Relaxed crystal structures

MgAlGe (Pnma), relaxed in r2SCAN:
{"group": "Pnma", "cell": {"a": 6.655, "b": 4.029, "c": 8.223}, "sites": [["Mg", "4c", 0.0435, 0.75, 0.3221], ["Al", "4c", 0.3642, 0.25, 0.4306], ["Ge", "4c", 0.249, 0.25, 0.1195]]}

MgAgAl (Imma), relaxed in r2SCAN:
{"group": "Imma", "cell": {"a": 5.33, "b": 5.499, "c": 7.39}, "sites": [["Mg", "4e", 0, 0.25, 0.1252], ["Ag", "4b", 0, 0, 0.5], ["Al", "4d", 0.25, 0.25, 0.75]]}

LiZnAl (Imma), relaxed in r2SCAN:
{"group": "Imma", "cell": {"a": 5.264, "b": 5.183, "c": 7.247}, "sites": [["Li", "4e", 0, 0.25, 0.1239], ["Zn", "4b", 0, 0, 0.5], ["Al", "4d", 0.25, 0.25, 0.75]]}

LiAlSn (P63mc), relaxed in r2SCAN:
{"group": "P6_3mc", "cell": {"a": 4.509, "c": 7.282}, "sites": [["Li", "2a", 0, 0, 0.25], ["Al", "2b", "1/3", "2/3", 0.0532], ["Sn", "2b", "1/3", "2/3", 0.438]]}

LiGaAl (Cmmm), relaxed in PBEsol:
{"group": "Cmmm", "cell": {"a": 11.859, "b": 3.966, "c": 3.98}, "sites": [["Li", "4g", 0.3323, 0, 0], ["Ga", "4h", 0.1648, 0, 0.5], ["Al", "2c", 0.5, 0, 0.5], ["Al", "2a", 0, 0, 0]]}

LiGaAl (Cmmm), relaxed in r2SCAN:
{"group": "Cmmm", "cell": {"a": 11.897, "b": 3.975, "c": 3.987}, "sites": [["Li", "4g", 0.3324, 0, 0], ["Ga", "4h", 0.1627, 0, 0.5], ["Al", "2c", 0.5, 0, 0.5], ["Al", "2a", 0, 0, 0]]}

LiGaAl (I41/amd), relaxed in r2SCAN:
{"group": "I4_1/amd", "origin": 1, "cell": {"a": 3.998, "c": 23.445}, "sites": [["Li", "8e", 0, 0, 0.0842], ["Ga", "8e", 0, 0, 0.4174], ["Al", "8e", 0, 0, 0.2468]]}

LiAlSi (P63mc), relaxed in PBEsol:
{"group": "P6_3mc", "cell": {"a": 4.163, "c": 6.651}, "sites": [["Li", "2a", 0, 0, 0.25], ["Al", "2b", "1/3", "2/3", 0.0306], ["Si", "2b", "1/3", "2/3", 0.4182]]}

MgAuAl (Pnma), relaxed in r2SCAN:
{"group": "Pnma", "cell": {"a": 6.618, "b": 4.084, "c": 7.981}, "sites": [["Mg", "4c", 0.0347, 0.25, 0.6668], ["Au", "4c", 0.2692, 0.25, 0.3571], ["Al", "4c", 0.147, 0.25, 0.0501]]}
